Relaxed structures from a DFT study of HfCl4 adsorbed on hydroxylated α-Al2O3(0001), with 5.1 terminal OH and 5.1 bridging OH per nm²

They can include metastable forms and reference structures, such as a clean host or a free molecule. Learned potentials proposed many of the starting structures, and made any amorphous part.

A slab (Al56Cl4H28HfO98), relaxed in r2SCAN+rVV10 with the first 56 atoms held:
187
Lattice="12.5758 0 0 -6.2879 10.891 0 0 0 33" pbc="T T F"
H 12.078 0.426 5.001
H 7.579 1.984 5.002
H 3.086 3.545 5.004
H -1.402 5.098 5.001
H 6.686 6.653 5.001
H 2.189 8.203 5
H -2.3 9.76 5
O 7.993 1.371 5.608
O 3.509 2.935 5.607
O -0.982 4.489 5.608
O 7.103 6.043 5.608
O 2.608 7.595 5.608
O -1.886 9.149 5.608
O 6.199 10.703 5.608
H 1.772 1.181 7.071
H 9.855 2.739 7.071
H 5.361 4.297 7.069
H 0.868 5.855 7.068
H -3.622 7.409 7.069
H 4.464 8.963 7.069
H -0.028 10.52 7.068
Al 7.934 1.521 7.303
Al 3.443 3.078 7.303
Al -1.048 4.633 7.303
Al 7.036 6.189 7.303
Al 2.545 7.744 7.303
Al -1.947 9.3 7.302
Al 6.138 10.855 7.303
O 1.209 1.086 7.858
O 9.293 2.642 7.858
O 4.803 4.198 7.859
O 0.311 5.755 7.858
O -4.18 7.31 7.858
O 3.904 8.866 7.857
O -0.588 10.422 7.856
O 10.981 0.625 8.012
O 3.784 1.529 8.037
O 6.489 2.181 8.012
O -0.707 3.085 8.038
O 1.997 3.737 8.011
O 7.378 4.64 8.038
O -2.493 5.293 8.012
O 2.887 6.196 8.038
O 5.591 6.848 8.012
O -1.605 7.752 8.038
O 1.1 8.405 8.012
O 6.479 9.307 8.038
O -3.392 9.96 8.012
O 1.988 10.864 8.038
Al 5.336 1.127 8.858
Al 0.845 2.683 8.858
Al 8.929 4.239 8.858
Al 4.438 5.795 8.858
Al -0.054 7.351 8.858
Al -4.545 8.906 8.858
Al 3.539 10.462 8.858
Al 2.731 0.52 9.205
Al 10.817 2.076 9.204
Al 6.327 3.63 9.207
Al 1.834 5.189 9.195
Al -2.658 6.747 9.205
Al 5.426 8.3 9.203
Al 0.933 9.857 9.2
O 4.298 0.085 10.102
O 6.739 0.553 10.123
O 9.611 0.975 10.137
O -0.189 1.637 10.104
O 2.253 2.101 10.132
O 5.114 2.519 10.148
O 7.903 3.193 10.109
O 10.343 3.666 10.143
O 0.626 4.071 10.14
O 3.409 4.741 10.092
O 5.857 5.212 10.137
O -1.094 6.301 10.101
O 1.349 6.763 10.103
O 4.222 7.18 10.123
O 7.001 7.858 10.11
O -3.139 8.33 10.134
O -0.286 8.746 10.125
O 2.509 9.419 10.083
O 4.954 9.892 10.12
O -4.769 10.299 10.147
O 8.713 5.631 10.154
Al 2.672 7.779 10.933
Al 12.556 0.005 10.957
Al 8.067 1.551 10.953
Al 3.576 3.117 10.955
Al -0.904 4.674 10.957
Al 7.175 6.227 10.968
Al -1.808 9.348 10.956
Al 0.005 7.264 11.448
Al 5.406 1.029 11.475
Al 0.908 2.585 11.459
Al 9.008 4.147 11.474
Al 4.513 5.704 11.453
Al -4.475 8.808 11.47
Al 3.599 10.359 11.454
O 8.355 0.109 12.242
O 2.977 6.296 12.242
O 1.321 8.249 12.223
O 3.82 8.71 12.238
O 11.21 0.48 12.299
O 1.078 0.961 12.334
O 3.857 1.629 12.303
O 6.729 2.065 12.293
O -0.622 3.188 12.292
O 2.237 3.594 12.288
O 4.677 4.074 12.324
O 7.477 4.742 12.309
O -2.252 5.168 12.339
O 0.188 5.624 12.291
O 5.844 6.703 12.294
O -1.535 7.856 12.272
O 6.557 9.404 12.295
O -3.164 9.832 12.297
O -0.707 10.297 12.319
O 9.188 2.535 12.365
O 8.281 7.177 12.353
Al 2.64 0.515 13.234
Al 10.754 2.059 13.242
Al 6.24 3.638 13.216
Al 1.773 5.205 13.167
Al 5.336 8.29 13.201
Al -2.712 6.764 13.258
Al 0.907 9.824 13.272
Al 8.134 1.462 13.547
Al 2.744 7.728 13.516
Al -1.754 9.263 13.539
Al 3.636 3.028 13.565
Al -0.822 4.634 13.555
Al 7.252 6.14 13.58
Al 6.308 10.782 13.567
O 2.319 9.26 14.301
O 6.973 0.446 14.407
O 9.667 1.039 14.427
O 5.192 2.633 14.391
O 0.726 4.197 14.357
O 6.095 5.087 14.431
O 1.625 6.612 14.354
O 4.302 7.288 14.357
O -2.909 8.21 14.414
O -0.249 8.878 14.373
O 5.136 9.755 14.45
O -4.71 10.406 14.396
O 2.472 1.995 14.468
O -1.921 3.537 14.455
O 3.286 4.627 14.541
O 8.81 5.724 14.461
O -0.335 1.483 14.551
O 7.786 3.066 14.602
O -1.094 6.254 14.619
O 6.877 7.737 14.591
O -2.14 10.861 14.566
Al 0.976 2.641 15.044
Al 3.537 10.262 14.994
Al 5.526 1.073 15.11
Al 9.171 4.143 15.086
Al 4.627 5.751 15.105
Al 0.345 7.46 15.144
Al -4.346 8.866 15.134
H 2.662 4.602 15.282
H 6.272 7.668 15.348
H 11.707 1.295 15.355
H 7.192 2.927 15.356
H -1.603 6.099 15.431
H -2.682 10.744 15.364
O 0.939 8.03 16.706
H 2.156 9.038 16.681
O 2.951 9.697 16.659
O 5.466 1.255 16.808
O 0.616 2.893 16.769
O 9.467 3.893 16.816
O 4.521 5.888 16.803
O -4.353 9.057 16.826
H 5.809 0.604 17.419
Cl 10.979 1.014 17.405
H 1.183 2.484 17.436
H 4.827 5.229 17.424
H 1.086 7.387 17.403
H 8.828 4.095 17.51
H -3.929 8.479 17.458
H 3.203 10.021 17.529
Cl -0.799 5.695 17.664
Hf -1.242 3.354 18.024
Cl 0.366 3.016 19.721
Cl 9.661 3.46 19.704

A slab (Al56Cl4H28HfO98), relaxed in r2SCAN+rVV10 with the first 56 atoms held:
187
Lattice="12.5758 0 0 -6.2879 10.891 0 0 0 33" pbc="T T F"
H 12.078 0.426 5.001
H 7.579 1.984 5.002
H 3.086 3.545 5.004
H -1.402 5.098 5.001
H 6.686 6.653 5.001
H 2.189 8.203 5
H -2.3 9.76 5
O 7.993 1.371 5.608
O 3.509 2.935 5.607
O -0.982 4.489 5.608
O 7.103 6.043 5.608
O 2.608 7.595 5.608
O -1.886 9.149 5.608
O 6.199 10.703 5.608
H 1.772 1.181 7.071
H 9.855 2.739 7.071
H 5.361 4.297 7.069
H 0.868 5.855 7.068
H -3.622 7.409 7.069
H 4.464 8.963 7.069
H -0.028 10.52 7.068
Al 7.934 1.521 7.303
Al 3.443 3.078 7.303
Al -1.048 4.633 7.303
Al 7.036 6.189 7.303
Al 2.545 7.744 7.303
Al -1.947 9.3 7.302
Al 6.138 10.855 7.303
O 1.209 1.086 7.858
O 9.293 2.642 7.858
O 4.803 4.198 7.859
O 0.311 5.755 7.858
O -4.18 7.31 7.858
O 3.904 8.866 7.857
O -0.588 10.422 7.856
O 10.981 0.625 8.012
O 3.784 1.529 8.037
O 6.489 2.181 8.012
O -0.707 3.085 8.038
O 1.997 3.737 8.011
O 7.378 4.64 8.038
O -2.493 5.293 8.012
O 2.887 6.196 8.038
O 5.591 6.848 8.012
O -1.605 7.752 8.038
O 1.1 8.405 8.012
O 6.479 9.307 8.038
O -3.392 9.96 8.012
O 1.988 10.864 8.038
Al 5.336 1.127 8.858
Al 0.845 2.683 8.858
Al 8.929 4.239 8.858
Al 4.438 5.795 8.858
Al -0.054 7.351 8.858
Al -4.545 8.906 8.858
Al 3.539 10.462 8.858
Al 2.731 0.521 9.2
Al 10.815 2.079 9.201
Al 6.322 3.636 9.201
Al 1.835 5.187 9.21
Al -2.655 6.742 9.205
Al 5.429 8.298 9.204
Al 0.933 9.855 9.202
O 4.301 0.083 10.087
O 6.747 0.555 10.114
O 9.6 0.965 10.137
O -0.19 1.64 10.097
O 2.251 2.11 10.124
O 5.115 2.528 10.134
O 7.893 3.2 10.097
O 10.34 3.659 10.133
O 0.625 4.078 10.146
O 3.408 4.75 10.109
O 5.85 5.221 10.14
O 8.711 5.628 10.148
O -1.08 6.297 10.108
O 1.362 6.769 10.147
O 6.999 7.853 10.103
O -3.136 8.317 10.116
O -0.271 8.733 10.135
O 2.506 9.412 10.107
O 4.944 9.881 10.123
O -4.771 10.301 10.124
O 4.221 7.19 10.151
Al 12.564 0.007 10.931
Al 8.059 1.571 10.938
Al -1.817 9.337 10.948
Al 3.578 3.113 10.961
Al -0.911 4.667 10.965
Al 7.177 6.225 10.977
Al 2.683 7.78 10.975
Al 5.389 1.034 11.449
Al 0.927 2.581 11.467
Al 8.994 4.156 11.464
Al 4.513 5.702 11.473
Al 0.02 7.251 11.476
Al -4.473 8.802 11.456
Al 3.599 10.368 11.451
O -3.172 9.798 12.246
O -0.694 10.272 12.234
O 8.347 0.067 12.276
O 11.208 0.49 12.265
O 1.105 0.957 12.321
O 3.862 1.661 12.254
O 6.714 2.042 12.281
O 9.157 2.517 12.304
O -0.616 3.191 12.288
O 2.23 3.61 12.304
O 4.693 4.08 12.341
O 7.464 4.751 12.301
O -2.246 5.154 12.301
O 2.984 6.309 12.303
O 5.841 6.722 12.312
O 8.281 7.172 12.327
O -1.514 7.847 12.285
O 1.353 8.274 12.318
O 3.777 8.748 12.342
O 6.557 9.405 12.255
O 0.204 5.619 12.36
Al 10.722 2.081 13.181
Al 6.255 3.636 13.246
Al -2.722 6.75 13.223
Al 5.364 8.302 13.195
Al 0.813 9.87 13.161
Al 2.73 0.482 13.287
Al 1.78 5.181 13.252
Al 8.083 1.466 13.53
Al -6.226 10.8 13.494
Al 3.661 3.022 13.556
Al -0.84 4.579 13.579
Al 7.267 6.169 13.604
Al 2.767 7.707 13.599
Al -1.758 9.278 13.553
O -2.158 10.819 14.336
O 6.955 0.409 14.417
O 9.636 1.079 14.354
O 2.507 2.005 14.436
O 5.197 2.598 14.425
O -2.002 3.522 14.419
O 8.822 5.715 14.414
O 1.613 6.64 14.436
O 4.347 7.303 14.404
O -2.89 8.183 14.418
O -0.167 8.855 14.363
O 5.193 9.756 14.374
O -4.741 10.447 14.397
O -0.392 1.505 14.461
O 7.735 3.065 14.507
O 0.698 4.138 14.476
O 3.28 4.636 14.521
O 6.107 5.11 14.452
O -1.189 6.183 14.576
O 7.009 7.785 14.634
O 2.477 9.284 14.765
Al 5.366 0.929 15.029
Al 0.995 2.513 15.05
Al 9.104 4.14 15.113
Al 4.636 5.737 15.131
Al 0.162 7.318 15.122
Al 3.804 10.465 15.07
Al -4.199 9.024 15.206
H 11.631 1.368 15.251
H 7.181 2.945 15.295
H 2.773 4.522 15.34
H -1.794 6.128 15.331
H 6.338 7.78 15.334
H 1.718 9.304 15.372
H -2.411 10.234 16.625
O 10.627 0.319 16.67
O 5.013 0.572 16.702
O 0.812 1.892 16.732
O -3.198 9.601 16.706
O 8.84 3.92 16.782
O 4.254 5.579 16.784
O 0.1 7.474 16.818
H 10.028 1.059 16.865
H 1.636 1.956 17.238
Cl 6.565 9.193 17.166
H 0.584 6.919 17.427
H 5.542 0.726 17.482
H 9.489 3.848 17.481
H -3.673 9.873 17.506
H 4.776 5.789 17.553
Hf 12.218 0.546 18.177
Cl -1.424 2.602 18.746
Cl 1.789 0.626 19.239
Cl 4.818 10.283 19.869

A slab (Al56Cl4H28HfO98), relaxed in r2SCAN+rVV10 with the first 56 atoms held:
187
Lattice="12.5758 0 0 -6.2879 10.891 0 0 0 33" pbc="T T F"
H 12.078 0.426 5.001
H 7.579 1.984 5.002
H 3.086 3.545 5.004
H -1.402 5.098 5.001
H 6.686 6.653 5.001
H 2.189 8.203 5
H -2.3 9.76 5
O 7.993 1.371 5.608
O 3.509 2.935 5.607
O -0.982 4.489 5.608
O 7.103 6.043 5.608
O 2.608 7.595 5.608
O -1.886 9.149 5.608
O 6.199 10.703 5.608
H 1.772 1.181 7.071
H 9.855 2.739 7.071
H 5.361 4.297 7.069
H 0.868 5.855 7.068
H -3.622 7.409 7.069
H 4.464 8.963 7.069
H -0.028 10.52 7.068
Al 7.934 1.521 7.303
Al 3.443 3.078 7.303
Al -1.048 4.633 7.303
Al 7.036 6.189 7.303
Al 2.545 7.744 7.303
Al -1.947 9.3 7.302
Al 6.138 10.855 7.303
O 1.209 1.086 7.858
O 9.293 2.642 7.858
O 4.803 4.198 7.859
O 0.311 5.755 7.858
O -4.18 7.31 7.858
O 3.904 8.866 7.857
O -0.588 10.422 7.856
O 10.981 0.625 8.012
O 3.784 1.529 8.037
O 6.489 2.181 8.012
O -0.707 3.085 8.038
O 1.997 3.737 8.011
O 7.378 4.64 8.038
O -2.493 5.293 8.012
O 2.887 6.196 8.038
O 5.591 6.848 8.012
O -1.605 7.752 8.038
O 1.1 8.405 8.012
O 6.479 9.307 8.038
O -3.392 9.96 8.012
O 1.988 10.864 8.038
Al 5.336 1.127 8.858
Al 0.845 2.683 8.858
Al 8.929 4.239 8.858
Al 4.438 5.795 8.858
Al -0.054 7.351 8.858
Al -4.545 8.906 8.858
Al 3.539 10.462 8.858
Al 2.734 0.519 9.204
Al 10.815 2.078 9.197
Al 6.324 3.635 9.202
Al 1.83 5.192 9.202
Al -2.658 6.744 9.204
Al 5.429 8.295 9.202
Al 0.935 9.856 9.204
O 4.304 0.084 10.109
O 6.745 0.553 10.137
O 9.604 0.961 10.139
O -0.184 1.631 10.09
O 2.26 2.106 10.132
O 7.892 3.19 10.098
O 10.337 3.653 10.115
O 0.626 4.071 10.127
O 3.4 4.751 10.105
O 5.842 5.214 10.125
O 8.703 5.631 10.132
O -1.085 6.309 10.094
O 1.359 6.786 10.13
O 4.215 7.189 10.144
O 7.003 7.853 10.099
O -3.134 8.329 10.13
O -0.271 8.753 10.145
O 2.504 9.416 10.108
O 4.945 9.874 10.121
O -4.762 10.299 10.133
O 5.112 2.519 10.152
Al -0.915 4.672 10.947
Al 6.274 10.886 10.924
Al 8.07 1.565 10.955
Al 3.573 3.125 10.965
Al 7.173 6.223 10.957
Al 2.679 7.784 10.971
Al -1.814 9.336 10.967
Al 5.396 1.048 11.466
Al 0.917 2.588 11.45
Al 8.997 4.151 11.456
Al 4.5 5.701 11.46
Al 0.007 7.257 11.469
Al -4.457 8.784 11.472
Al 3.601 10.363 11.457
O 8.355 0.078 12.29
O 11.222 0.476 12.259
O 1.1 0.954 12.311
O 3.857 1.636 12.31
O 6.727 2.054 12.311
O 9.172 2.511 12.305
O -0.608 3.188 12.264
O 2.232 3.596 12.302
O 4.67 4.071 12.326
O 7.45 4.737 12.267
O -2.264 5.136 12.251
O 0.226 5.605 12.255
O 2.964 6.314 12.287
O 5.827 6.703 12.276
O 8.297 7.166 12.343
O -1.52 7.889 12.277
O 1.335 8.289 12.322
O 3.772 8.742 12.338
O 6.569 9.39 12.259
O -3.156 9.83 12.298
O -0.719 10.318 12.339
Al 2.659 0.515 13.226
Al 10.756 2.085 13.163
Al 6.247 3.646 13.224
Al 1.753 5.205 13.205
Al 5.355 8.262 13.204
Al 0.833 9.88 13.195
Al -2.675 6.706 13.326
Al -0.856 4.641 13.539
Al 7.257 6.118 13.549
Al 6.356 10.771 13.495
Al 8.146 1.509 13.563
Al 3.628 3.033 13.576
Al 2.728 7.706 13.598
Al -1.746 9.246 13.574
O 7.012 0.43 14.434
O 9.7 1.062 14.356
O -0.338 1.46 14.447
O 5.197 2.633 14.397
O -1.95 3.497 14.387
O 0.709 4.197 14.401
O 6.073 5.09 14.408
O 8.751 5.703 14.418
O -1.253 6.17 14.353
O 1.561 6.658 14.435
O 4.29 7.285 14.389
O -0.17 8.86 14.432
O 5.21 9.722 14.376
O -4.688 10.411 14.389
O 2.453 2.004 14.482
O 3.268 4.643 14.537
O 6.856 7.713 14.51
O -2.906 8.238 14.461
O 7.844 3.133 14.59
O -2.11 10.876 14.553
O 2.465 9.294 14.74
Al 0.921 2.608 15.043
Al -0.019 7.183 15.039
Al 5.55 1.086 15.123
Al 4.631 5.74 15.119
Al -4.395 8.841 15.112
Al 3.818 10.448 15.072
H 11.654 1.35 15.213
Al 9.319 4.262 15.213
H 7.254 3.002 15.348
H 2.671 4.593 15.298
H 6.355 7.61 15.337
H 1.689 9.29 15.322
H -2.661 10.78 15.344
H -1.842 5.912 16.593
O 10.886 0.002 16.681
O 0.227 2.538 16.71
O -2.525 5.186 16.7
O -0.405 6.907 16.714
O 5.415 1.179 16.818
O 4.482 5.825 16.814
O -4.849 8.727 16.753
H 5.292 10.224 16.831
Cl 9.187 2.497 17.102
H 0.388 3.342 17.225
H 4.918 5.251 17.44
H 5.927 0.703 17.468
H -2.28 4.702 17.505
H 0.001 7.231 17.515
H -4.664 9.307 17.489
Hf 11.301 1.545 18.181
Cl 0.619 0.286 18.836
Cl -0.918 3.688 19.211
Cl 9.938 0.638 19.839

A slab (Al56H28O98), relaxed in r2SCAN+rVV10 with the first 56 atoms held:
182
Lattice="12.5758 0 0 -6.2879 10.891 0 0 0 29" pbc="T T F"
H 12.078 0.426 5.001
H 7.579 1.984 5.002
H 3.086 3.545 5.004
H -1.402 5.098 5.001
H 6.686 6.653 5.001
H 2.189 8.203 5
H -2.3 9.76 5
O 7.993 1.371 5.608
O 3.509 2.935 5.607
O -0.982 4.489 5.608
O 7.103 6.043 5.608
O 2.608 7.595 5.608
O -1.886 9.149 5.608
O 6.199 10.703 5.608
H 1.772 1.181 7.071
H 9.855 2.739 7.071
H 5.361 4.297 7.069
H 0.868 5.855 7.068
H -3.622 7.409 7.069
H 4.464 8.963 7.069
H -0.028 10.52 7.068
Al 7.934 1.521 7.303
Al 3.443 3.078 7.303
Al -1.048 4.633 7.303
Al 7.036 6.189 7.303
Al 2.545 7.744 7.303
Al -1.947 9.3 7.302
Al 6.138 10.855 7.303
O 1.209 1.086 7.858
O 9.293 2.642 7.858
O 4.803 4.198 7.859
O 0.311 5.755 7.858
O -4.18 7.31 7.858
O 3.904 8.866 7.857
O -0.588 10.422 7.856
O 10.981 0.625 8.012
O 3.784 1.529 8.037
O 6.489 2.181 8.012
O -0.707 3.085 8.038
O 1.997 3.737 8.011
O 7.378 4.64 8.038
O -2.493 5.293 8.012
O 2.887 6.196 8.038
O 5.591 6.848 8.012
O -1.605 7.752 8.038
O 1.1 8.405 8.012
O 6.479 9.307 8.038
O -3.392 9.96 8.012
O 1.988 10.864 8.038
Al 5.336 1.127 8.858
Al 0.845 2.683 8.858
Al 8.929 4.239 8.858
Al 4.438 5.795 8.858
Al -0.054 7.351 8.858
Al -4.545 8.906 8.858
Al 3.539 10.462 8.858
Al 2.734 0.52 9.204
Al 10.816 2.077 9.203
Al 6.326 3.63 9.204
Al 1.833 5.189 9.201
Al -2.657 6.746 9.203
Al 5.424 8.3 9.201
Al 0.934 9.855 9.204
O 4.305 0.08 10.101
O 6.745 0.548 10.13
O 9.608 0.968 10.142
O -0.19 1.637 10.103
O 2.253 2.103 10.131
O 5.118 2.52 10.141
O 7.9 3.19 10.104
O 10.34 3.661 10.134
O 0.623 4.073 10.143
O 3.407 4.744 10.097
O 5.849 5.214 10.129
O 8.709 5.631 10.142
O -1.089 6.303 10.099
O 1.353 6.767 10.118
O 4.216 7.184 10.133
O 6.997 7.861 10.1
O -3.136 8.33 10.129
O -0.279 8.744 10.133
O 2.507 9.418 10.094
O 4.952 9.891 10.123
O -4.767 10.3 10.142
Al 7.17 6.228 10.949
Al 12.558 0.006 10.952
Al 8.068 1.554 10.96
Al 3.582 3.113 10.954
Al -0.913 4.676 10.959
Al 2.674 7.782 10.954
Al -1.805 9.342 10.959
Al 3.597 10.365 11.45
Al 5.413 1.019 11.473
Al 0.912 2.593 11.462
Al 9.001 4.144 11.465
Al 4.501 5.7 11.457
Al 0.011 7.259 11.458
Al -4.474 8.811 11.458
O 8.364 0.093 12.281
O 11.207 0.485 12.309
O 1.08 0.959 12.32
O 3.869 1.633 12.277
O 6.727 2.052 12.293
O 9.177 2.517 12.34
O -0.626 3.187 12.285
O 2.238 3.604 12.291
O 4.679 4.074 12.326
O 7.463 4.739 12.284
O -2.257 5.159 12.301
O 0.183 5.622 12.312
O 2.971 6.298 12.272
O 5.834 6.705 12.282
O 8.275 7.181 12.32
O -1.532 7.854 12.273
O 1.324 8.253 12.261
O 3.808 8.73 12.272
O 6.561 9.411 12.282
O -3.158 9.829 12.288
O -0.698 10.29 12.338
Al 2.657 0.521 13.212
Al 10.745 2.082 13.227
Al 6.247 3.632 13.222
Al 1.756 5.197 13.204
Al -2.724 6.749 13.226
Al 5.35 8.285 13.19
Al 0.902 9.818 13.319
Al 7.244 6.134 13.545
Al -1.747 9.254 13.548
Al 8.125 1.473 13.554
Al 3.643 3.03 13.555
Al -0.841 4.594 13.565
Al 2.72 7.727 13.553
Al -6.24 10.808 13.553
O 6.979 0.448 14.437
O 9.679 1.057 14.446
O 2.49 1.973 14.404
O 5.192 2.631 14.392
O -1.994 3.533 14.425
O 0.712 4.173 14.383
O 6.086 5.094 14.417
O 8.792 5.743 14.396
O 1.601 6.618 14.398
O 4.293 7.308 14.365
O -2.909 8.206 14.411
O -0.247 8.85 14.408
O 2.313 9.255 14.415
O 5.193 9.755 14.435
O -4.695 10.407 14.39
O 6.864 7.729 14.539
O -2.131 10.857 14.545
O -0.32 1.516 14.555
O 7.774 3.073 14.555
O 3.292 4.62 14.586
O -1.18 6.198 14.568
Al 3.602 10.277 14.869
Al 5.515 1.076 15.116
Al 1.047 2.628 15.114
Al 9.13 4.19 15.119
Al 4.631 5.766 15.098
Al 0.209 7.348 15.139
Al -4.362 8.85 15.101
H 11.657 1.426 15.312
H 7.23 2.951 15.349
H 2.68 4.546 15.336
H 6.327 7.599 15.336
H -2.699 10.775 15.327
H -1.728 6.096 15.361
O 3.593 9.831 16.733
O 5.378 1.19 16.817
O 1.014 2.747 16.817
O 9.105 4.16 16.825
O 4.63 6.057 16.792
O -4.533 8.916 16.805
O 0.15 7.404 16.853
H 2.802 9.297 16.912
H 4.354 9.283 16.98
H 5.733 0.531 17.412
H 1.506 2.151 17.38
H 8.617 4.78 17.363
H 4.918 5.408 17.433
H 0.44 6.66 17.38
H -3.98 8.424 17.409
